Relaxed surfaces of RuHf7O16 (P1)

Miller indices refer to the conventional cell with roughly a = 7.1 Å, b = 7.3 Å, c = 7.2 Å, alpha = 58.7°, beta = 60.8°, gamma = 60.5°. A slab's termination, or an adsorbate's site, needn't be the most stable one. Unless it was free, the lattice is the bulk crystal's, which may come from another functional.

A (111) slab (28 Hf, 64 O and 4 Ru atoms), relaxed in r2SCAN with the first 42 atoms held:
96
Lattice="7.2635 0 0 -0.4129 12.2596 0 0 0 26.2455" pbc="T T F"
O 3.862 5.718 10.506
O 0.024 11.848 10.506
O 4.862 2.273 10.894
O 1.024 8.403 10.894
Hf 6.984 1.446 11.311
Hf 3.145 7.575 11.311
Hf 5.033 4.34 11.421
Hf 1.195 10.47 11.421
Hf 1.2 4.57 11.604
O 6.673 5.868 11.569
Hf 4.626 10.7 11.604
O 2.835 11.998 11.569
Ru 3.061 1.64 11.796
Ru 6.487 7.77 11.796
O 6.847 3.369 12.165
O 3.037 3.656 12.194
O 3.008 9.499 12.165
O 6.462 9.786 12.194
O 5.902 0.139 12.421
O 2.064 6.269 12.421
O 1.353 1.266 12.738
O 4.778 7.396 12.738
O 4.043 1.768 13.54
O 4.999 4.676 13.507
O 0.205 7.898 13.54
O 1.16 10.806 13.507
O 1.134 4.43 13.886
O 4.559 10.56 13.886
Hf 3.178 3.566 14.339
Hf 6.604 9.696 14.339
Hf 5.177 0.334 14.483
Hf 6.565 3.725 14.53
Hf 1.339 6.464 14.483
Hf 2.727 9.854 14.53
O 6.755 1.741 14.57
O 2.916 7.871 14.57
Hf 1.244 0.507 14.653
Hf 4.67 6.636 14.653
O 3.093 5.442 15.049
O 6.519 11.571 15.049
O 6.538 5.852 15.204
O 2.7 11.981 15.204
O 0.496 3.671 7.497
O 3.921 9.801 7.497
O 5.311 0.455 7.587
O 1.473 6.585 7.587
O 1.343 0.322 7.693
O 4.768 6.452 7.693
O 3.317 3.592 8.173
O 6.742 9.721 8.173
Hf 7.059 5.346 8.333
Hf 3.22 11.475 8.333
Hf 1.552 2.252 8.485
Hf 3.108 5.649 8.514
Hf 4.978 8.381 8.485
Hf 6.534 11.779 8.514
Hf 4.913 2.278 8.755
Hf 1.075 8.408 8.755
O 3.302 1.169 9.025
O 6.728 7.299 9.025
O 6.841 1.608 9.231
O 3.003 7.737 9.231
O 5.76 4.172 9.382
O 1.922 10.302 9.382
O 1.304 5.148 9.677
O 4.73 11.277 9.677
O 1.537 2.516 10.508
O 4.962 8.646 10.508
O 2.049 2.301 15.424
O 5.475 8.431 15.424
O 4.785 3.321 15.655
O 0.947 9.451 15.655
O 5.061 0.725 16.487
O 0.151 3.871 16.466
O 1.223 6.855 16.487
O 3.576 10.001 16.466
O 1.151 0.411 16.885
O 4.577 6.541 16.885
Hf 1.355 2.467 17.363
Hf 6.677 5.725 17.386
Hf 4.781 8.597 17.363
Hf 2.839 11.855 17.386
Hf 4.818 2.744 17.579
O 2.897 3.998 17.579
Hf 0.98 8.874 17.579
O 6.322 10.128 17.579
Ru 2.717 5.938 17.793
Ru 6.143 12.068 17.793
O 3.152 1.586 18.118
O 6.578 7.716 18.118
O 6.718 1.804 18.202
O 2.88 7.933 18.202
O 5.558 4.409 18.349
O 1.72 10.539 18.349
O 1.131 5.588 18.649
O 4.556 11.718 18.649

A (111) slab (28 Hf, 64 O and 4 Ru atoms), relaxed in r2SCAN with the first 42 atoms held:
96
Lattice="7.2635 0 0 -0.4129 12.2596 0 0 0 26.1911" pbc="T T F"
O 0.518 3.614 10.534
O 3.943 9.744 10.534
O 1.446 0.147 10.881
O 4.872 6.277 10.881
Hf 6.916 5.413 11.333
Hf 3.078 11.542 11.333
Hf 1.651 2.181 11.478
Hf 3.039 5.571 11.524
Hf 5.077 8.31 11.478
Hf 6.465 11.701 11.524
Hf 4.982 2.353 11.647
O 3.229 3.588 11.564
Hf 1.144 8.483 11.647
O 6.654 9.717 11.564
O 3.406 1.158 12.043
O 6.831 7.288 12.043
O 6.851 1.568 12.198
O 3.012 7.698 12.198
O 5.829 4.143 12.465
O 1.991 10.273 12.465
O 1.275 5.168 12.684
O 4.7 11.298 12.684
O 3.862 5.718 13.507
O 0.024 11.848 13.507
O 1.547 2.46 13.557
O 4.972 8.59 13.557
O 4.862 2.273 13.896
O 1.024 8.403 13.896
Hf 6.984 1.446 14.312
Hf 3.145 7.575 14.312
Hf 5.033 4.34 14.423
Hf 1.195 10.47 14.423
Hf 1.2 4.57 14.605
O 6.673 5.868 14.571
Hf 4.626 10.7 14.605
O 2.835 11.998 14.571
Ru 3.061 1.64 14.797
Ru 6.487 7.77 14.797
O 6.847 3.369 15.166
O 3.037 3.656 15.195
O 3.008 9.499 15.166
O 6.462 9.786 15.195
O 4.717 4.753 7.451
O 0.878 10.883 7.451
O 4.316 1.558 7.562
O 0.477 7.688 7.562
O 1.358 4.235 7.829
O 4.783 10.365 7.829
O 7.073 1.434 8.325
O 3.235 7.563 8.325
Hf 3.629 3.268 8.355
Hf -0.21 9.397 8.355
Hf 5.317 0.128 8.499
Hf 1.479 6.257 8.499
Hf 1.384 0.17 8.742
Ru 7.027 3.507 8.729
Hf 4.809 6.3 8.742
Ru 3.189 9.637 8.729
O 6.783 5.489 9.177
O 2.945 11.619 9.177
O 2.341 2 9.396
O 3.192 5.167 9.417
O 5.767 8.13 9.396
O 6.618 11.297 9.417
O 5.236 3.144 9.687
O 1.398 9.274 9.687
O 5.271 0.466 10.506
O 1.433 6.596 10.506
O 5.879 0.15 15.411
O 2.041 6.28 15.411
O 1.368 1.235 15.697
O 4.793 7.365 15.697
O 4.97 4.751 16.437
O 1.132 10.881 16.437
O 4.024 1.756 16.473
O 0.186 7.886 16.473
O 1.195 4.425 16.868
O 4.62 10.555 16.868
Hf 5.227 0.291 17.404
Hf 6.472 3.797 17.438
Hf 1.389 6.42 17.404
Hf 2.634 9.927 17.438
O 6.764 1.744 17.483
Hf 3.239 3.553 17.518
O 2.925 7.874 17.483
Hf 6.665 9.683 17.518
Hf 1.33 0.595 17.649
Hf 4.756 6.724 17.649
O 6.708 5.797 18.137
O 2.869 11.927 18.137
O 3.123 5.525 18.242
O 6.549 11.655 18.242
O 2.045 2.256 18.407
O 5.47 8.386 18.407
O 4.901 3.317 18.567
O 1.063 9.447 18.567

A (010) slab (14 Hf, 32 O and 2 Ru atoms, net moment 1.1 μB), relaxed in r2SCAN with the first 21 atoms held:
48
Lattice="7.2635 0 0 -3.5256 6.2844 0 0 0 26.1044" pbc="T T F"
O -1.222 3.507 10.478
Hf 5.246 1.694 11.241
Hf -0.135 4.962 11.358
Hf 1.412 1.587 11.514
O 1.487 3.599 11.522
Hf 3.251 4.826 11.566
O -2.18 5.648 12.051
O 1.685 6.083 12.175
O 4.074 2.974 12.289
O -0.378 2.001 12.745
O 2.276 1.304 13.378
O -0.22 4.834 13.359
O 3.225 4.806 13.797
Hf -1.975 5.675 14.171
Hf 3.358 2.75 14.301
Hf 1.356 5.564 14.385
O 4.99 1.332 14.549
Ru -0.565 2.343 14.63
O 1.236 3.391 14.969
O -2.079 3.769 15.049
O 0.417 0.714 15.264
O 3.696 3.271 7.299
O 2.564 5.803 7.542
O -0.286 2.819 7.722
Hf 2.076 3.967 8.237
O -1.932 5.786 8.308
Hf -0.126 0.901 8.433
Hf -2.021 3.667 8.454
Ru 3.212 0.539 8.907
O 1.766 1.947 9.129
O 4.979 1.592 9.161
O 0.659 5.15 9.338
O 3.467 4.184 9.675
O -0.205 0.668 10.475
O 3.269 0.777 10.864
O -0.41 6.038 15.521
O 3.243 2.42 16.286
O 2.211 5.354 16.295
O -0.579 2.527 16.617
Hf 6.903 0.497 17.225
Hf 4.71 3.287 17.342
Hf 1.493 3.512 17.276
O -2.347 5.36 17.348
Hf 3.042 0.224 17.451
O 4.954 1.214 17.964
O 1.389 1.481 17.959
O 0.177 4.76 18.12
O 3.109 3.726 18.425

A (001) slab (28 Hf, 64 O and 4 Ru atoms), relaxed in r2SCAN with the first 40 atoms held:
96
Lattice="7.2059 0 0 -0.3086 12.7143 0 0 0 25.8707" pbc="T T F"
O 2.417 6.312 10.851
O 5.865 12.67 10.851
Hf 2.709 4.065 11.21
Hf 6.157 10.422 11.21
Hf 0.831 0.808 11.307
Hf 4.279 7.165 11.307
O 2.849 0.068 11.413
Hf 4.538 1.187 11.371
O 6.297 6.425 11.413
Hf 0.781 7.544 11.371
Hf 6.142 4.286 11.517
Hf 2.385 10.643 11.517
O 6.294 2.266 12.104
O 4.283 5.096 12.142
O 2.537 8.623 12.104
O 0.526 11.453 12.142
O 0.971 4.341 12.286
O 4.42 10.698 12.286
O 3.346 2.504 12.532
O 6.794 8.861 12.532
O 1.01 1.136 13.339
O 4.459 7.494 13.339
O 5.072 0.414 13.411
O 1.315 6.771 13.411
O 6.147 4.408 13.735
O 2.389 10.765 13.735
Ru 0.926 5.036 14.147
Ru 4.374 11.393 14.147
Hf 6.31 2.076 14.186
Hf 2.553 8.433 14.186
Hf 4.536 5.615 14.338
Hf 0.778 11.972 14.338
Hf 2.609 2.337 14.404
O 2.827 4.475 14.447
Hf 6.058 8.694 14.404
O 6.276 10.832 14.447
O 0.729 3.184 15.016
O 4.178 9.541 15.016
O 4.592 2.476 15.157
O 0.834 8.833 15.157
O 5.181 4.305 7.469
O 0.961 5.145 7.511
O 1.424 10.662 7.469
O 4.41 11.502 7.511
O 2.637 2.065 7.691
O 6.086 8.422 7.691
O 6.597 1.93 8.174
Ru 4.576 2.609 8.174
O 2.84 8.287 8.174
Ru 0.819 8.966 8.174
Hf 6.22 5.784 8.331
Hf 2.463 12.141 8.331
Hf 1.113 3.161 8.442
Hf 4.562 9.518 8.442
Hf 2.381 6.27 8.662
Hf 5.83 12.628 8.662
O 1.035 0.017 9.24
O 4.35 0.781 9.212
O 2.633 4.355 9.215
O 4.483 6.374 9.24
O 0.593 7.138 9.212
O 6.081 10.712 9.215
O 6.899 4.453 9.637
O 3.141 10.81 9.637
O 1.455 2.487 10.379
O 4.592 3.096 10.436
O 4.903 8.844 10.379
O 0.835 9.453 10.436
O 2.643 0.454 15.068
O 6.092 6.812 15.068
O 6.928 0.58 15.428
O 3.17 6.937 15.428
O 0.884 5.513 15.965
O 4.332 11.87 15.965
O 4.994 4.933 16.233
O 1.237 11.29 16.233
O 2.531 2.436 16.658
O 5.98 8.793 16.658
Hf 4.388 3.197 17.116
Hf 0.631 9.555 17.116
Hf 2.728 0.188 17.192
O 6.438 2.587 17.234
Hf 0.901 3.813 17.18
Hf 6.176 6.545 17.192
O 2.681 8.944 17.234
Hf 4.35 10.171 17.18
Hf 6.418 0.41 17.371
Hf 2.661 6.767 17.371
O 4.492 1.186 17.835
O 2.726 4.689 17.821
O 0.735 7.543 17.835
O 6.174 11.047 17.821
O 1.021 0.644 18.106
O 4.469 7.001 18.106
O 6.959 5.018 18.226
O 3.202 11.375 18.226
